Relaxed structures from a DFT study of a single Co adatom on Co(0001) with Ge in a quarter of its top layer

They can include metastable forms and reference structures, such as a clean host or a free molecule. Learned potentials proposed many of the starting structures, and made any amorphous part.

A clean slab (Co60Ge4, net moment 107.2 μB), relaxed in r2SCAN+rVV10 with the first 32 atoms held:
64
Lattice="9.8556 0 0 4.9278 8.5352 0 0 0 21.5" pbc="T T F"
Co 0 0 2
Co 2.464 0 2
Co 4.928 0 2
Co 7.392 0 2
Co 1.232 2.134 2
Co 3.696 2.134 2
Co 6.16 2.134 2
Co 8.624 2.134 2
Co 2.464 4.268 2
Co 4.928 4.268 2
Co 7.392 4.268 2
Co 9.856 4.268 2
Co 3.696 6.401 2
Co 6.16 6.401 2
Co 8.624 6.401 2
Co 11.088 6.401 2
Co 2.464 1.423 4.003
Co 4.928 1.423 4.003
Co 7.392 1.423 4.003
Co 9.856 1.423 4.003
Co 3.696 3.556 4.003
Co 6.16 3.556 4.003
Co 8.624 3.556 4.003
Co 11.088 3.556 4.003
Co 4.928 5.69 4.003
Co 7.392 5.69 4.003
Co 9.856 5.69 4.003
Co 12.319 5.69 4.003
Co 6.16 7.824 4.003
Co 8.624 7.824 4.003
Co 11.088 7.824 4.003
Co 13.551 7.824 4.003
Co 0 0 6.004
Co 2.464 0.004 6.012
Co 4.928 0 6.004
Co 7.392 0.004 6.012
Co 1.236 2.132 6.012
Co 3.692 2.132 6.012
Co 6.163 2.132 6.012
Co 8.62 2.132 6.012
Co 2.464 4.268 6.004
Co 4.928 4.272 6.012
Co 7.392 4.268 6.004
Co 9.856 4.272 6.012
Co 3.699 6.399 6.012
Co 6.156 6.399 6.012
Co 8.627 6.399 6.012
Co 11.084 6.399 6.012
Co 4.928 1.43 7.971
Co 9.856 1.43 7.971
Co 3.702 3.553 7.971
Co 6.153 3.553 7.971
Co 8.63 3.553 7.971
Co 11.081 3.553 7.971
Co 7.392 5.698 7.971
Co 12.32 5.698 7.971
Co 6.166 7.82 7.971
Co 8.617 7.82 7.971
Co 11.094 7.82 7.971
Co 13.545 7.82 7.971
Ge 2.464 1.423 8.266
Ge 7.392 1.423 8.266
Ge 4.928 5.69 8.266
Ge 9.856 5.69 8.266

A clean slab (Co60Ge4, net moment 103.1 μB), relaxed in RPBE with the first 32 atoms held:
64
Lattice="10.0624 0 0 5.0312 8.7143 0 0 0 21.9511" pbc="T T F"
Co 0 0 2.042
Co 2.516 0 2.042
Co 5.031 0 2.042
Co 7.547 0 2.042
Co 1.258 2.179 2.042
Co 3.773 2.179 2.042
Co 6.289 2.179 2.042
Co 8.805 2.179 2.042
Co 2.516 4.357 2.042
Co 5.031 4.357 2.042
Co 7.547 4.357 2.042
Co 10.062 4.357 2.042
Co 3.773 6.536 2.042
Co 6.289 6.536 2.042
Co 8.805 6.536 2.042
Co 11.32 6.536 2.042
Co 2.516 1.452 4.087
Co 5.031 1.452 4.087
Co 7.547 1.452 4.087
Co 10.062 1.452 4.087
Co 3.773 3.631 4.087
Co 6.289 3.631 4.087
Co 8.805 3.631 4.087
Co 11.32 3.631 4.087
Co 5.031 5.809 4.087
Co 7.547 5.809 4.087
Co 10.062 5.809 4.087
Co 12.578 5.809 4.087
Co 6.289 7.988 4.087
Co 8.805 7.988 4.087
Co 11.32 7.988 4.087
Co 13.836 7.988 4.087
Co 0 0 6.135
Co 2.516 0.006 6.14
Co 5.031 0 6.135
Co 7.547 0.006 6.14
Co 1.263 2.175 6.14
Co 3.768 2.175 6.14
Co 6.294 2.175 6.14
Co 8.799 2.175 6.14
Co 2.516 4.357 6.135
Co 5.031 4.363 6.14
Co 7.547 4.357 6.135
Co 10.062 4.363 6.14
Co 3.779 6.533 6.14
Co 6.284 6.533 6.14
Co 8.81 6.533 6.14
Co 11.315 6.533 6.14
Co 5.031 1.454 8.13
Co 10.062 1.454 8.13
Co 3.775 3.63 8.13
Co 6.288 3.63 8.13
Co 8.806 3.63 8.13
Co 11.319 3.63 8.13
Co 7.547 5.811 8.13
Co 12.578 5.811 8.13
Co 6.29 7.987 8.13
Co 8.803 7.987 8.13
Co 11.321 7.987 8.13
Co 13.835 7.987 8.13
Ge 2.516 1.452 8.448
Ge 7.547 1.452 8.448
Ge 5.031 5.809 8.448
Ge 10.062 5.809 8.448
